Relaxed structures: P63/mmc Mg(0001) on Fm-3m Co2MnGe(111)

7 cells of Mg(0001) on 4 of Co2MnGe(111), with [41-50] along [10-1]; the film is strained by −3.5% and −3.5% in the plane and +1.7% along its normal. The learned potential PET-MAD placed the film on the substrate, for up to three pairs of terminations. DFT then relaxed up to 6 Å on each side of the interface, with the rest of the substrate held and the rest of the film rigid, and the same atoms of each slab alone.

The interface (Co32Ge16Mg35Mn16), relaxed in r2SCAN+rVV10:
99
Lattice="8.0175 0 0 -4.0087 6.9433 0 0 0 38.4" pbc="T T F"
Ge 2.004 1.157 6.886
Ge 6.013 1.157 6.886
Ge 0 4.629 6.886
Ge 4.009 4.629 6.886
Co 0 2.314 7.704
Co 4.009 2.314 7.704
Co -2.004 5.786 7.704
Co 2.004 5.786 7.704
Mn 0 0 8.523
Mn 4.009 0 8.523
Mn -2.004 3.472 8.523
Mn 2.004 3.472 8.523
Co 2.004 1.157 9.341
Co 6.013 1.157 9.341
Co 0 4.629 9.341
Co 4.009 4.629 9.341
Ge 0 2.314 10.159
Ge 4.009 2.314 10.159
Ge -2.004 5.786 10.159
Ge 2.004 5.786 10.159
Co 0 0 10.977
Co 4.009 0 10.977
Co -2.004 3.472 10.977
Co 2.004 3.472 10.977
Mn 2.004 1.157 11.796
Mn 6.013 1.157 11.796
Mn 0 4.629 11.796
Mn 4.009 4.629 11.796
Co 0 2.314 12.614
Co 4.009 2.314 12.614
Co -2.004 5.786 12.614
Co 2.004 5.786 12.614
Ge 0 0 13.432
Ge 4.009 0 13.432
Ge -2.004 3.472 13.432
Ge 2.004 3.472 13.432
Co 2.003 1.158 14.253
Co 6.008 1.159 14.254
Co -0.003 4.631 14.253
Co 4.005 4.631 14.259
Mn -0.005 2.317 15.06
Mn 3.999 2.317 15.073
Mn -2.01 5.792 15.073
Mn 1.995 5.791 15.073
Co 4 0.005 15.89
Co 8.008 0.005 15.876
Co 1.993 3.477 15.88
Co 6.005 3.475 15.868
Ge 1.993 1.165 16.701
Ge 6.006 1.163 16.699
Ge -0.011 4.631 16.699
Ge 3.999 4.634 16.718
Co 4.004 2.301 17.547
Co -2.001 5.803 17.547
Co 1.977 5.794 17.543
Co -0.007 2.318 17.568
Mn 2.092 3.527 18.32
Mn 5.929 3.527 18.288
Mn 3.988 6.842 18.307
Mn 3.998 0.002 18.36
Co 6.279 1.331 19.147
Co -0.007 4.309 19.148
Co 1.699 1.321 19.151
Co 4.019 4.633 19.271
Mg 3.994 1.966 20.22
Mg -1.699 5.983 20.237
Mg 1.696 5.955 20.214
Mg -0.059 0.613 21.135
Mg 1.492 3.129 21.144
Mg -1.47 3.219 21.125
Mg 3.982 4.637 21.797
Mg 2.247 0.361 23.318
Mg 5.149 1.37 23.302
Mg 0.575 5.292 23.292
Mg -0.012 2.339 23.885
Mg -2.246 4.358 24.039
Mg 3.371 6.345 24.046
Mg 2.836 3.277 24.058
Mg 0.574 0.688 26.513
Mg 3.438 1.679 26.513
Mg 6.301 2.671 26.513
Mg 1.147 3.663 26.513
Mg 4.01 4.655 26.513
Mg -1.144 5.647 26.513
Mg 1.72 6.639 26.513
Mg 2.295 0.356 29.147
Mg 5.159 1.348 29.147
Mg 0.005 2.34 29.147
Mg 2.868 3.331 29.147
Mg -2.286 4.323 29.147
Mg 0.577 5.315 29.147
Mg 3.441 6.307 29.147
Mg 0.575 0.688 31.803
Mg 3.438 1.68 31.803
Mg 6.302 2.672 31.803
Mg 1.148 3.664 31.803
Mg 4.011 4.656 31.803
Mg -1.143 5.648 31.803
Mg 1.72 6.639 31.803

The strained slab of P63/mmc Mg(0001) alone (Mg35), relaxed in r2SCAN+rVV10:
35
Lattice="8.0175 0 0 -4.0087 6.9433 0 0 0 24" pbc="T T F"
Mg 0.555 0.649 6.717
Mg 3.416 1.641 6.713
Mg 6.276 2.632 6.717
Mg 1.124 3.628 6.716
Mg 3.988 4.618 6.712
Mg -1.165 5.61 6.715
Mg 1.696 6.602 6.714
Mg 2.271 0.32 9.375
Mg 5.134 1.315 9.375
Mg -0.019 2.305 9.371
Mg 2.845 3.296 9.369
Mg -2.307 4.29 9.37
Mg 0.556 5.281 9.374
Mg 3.416 6.275 9.37
Mg 0.553 0.651 11.998
Mg 3.416 1.643 11.998
Mg 6.279 2.635 11.998
Mg 1.125 3.627 11.998
Mg 3.989 4.619 11.998
Mg -1.165 5.611 11.998
Mg 1.698 6.603 11.998
Mg 2.274 0.32 14.631
Mg 5.137 1.312 14.631
Mg -0.017 2.303 14.631
Mg 2.846 3.295 14.631
Mg -2.308 4.287 14.631
Mg 0.556 5.279 14.631
Mg 3.419 6.271 14.631
Mg 0.553 0.652 17.288
Mg 3.417 1.644 17.288
Mg 6.28 2.636 17.288
Mg 1.126 3.628 17.288
Mg 3.989 4.62 17.288
Mg -1.165 5.612 17.288
Mg 1.699 6.603 17.288
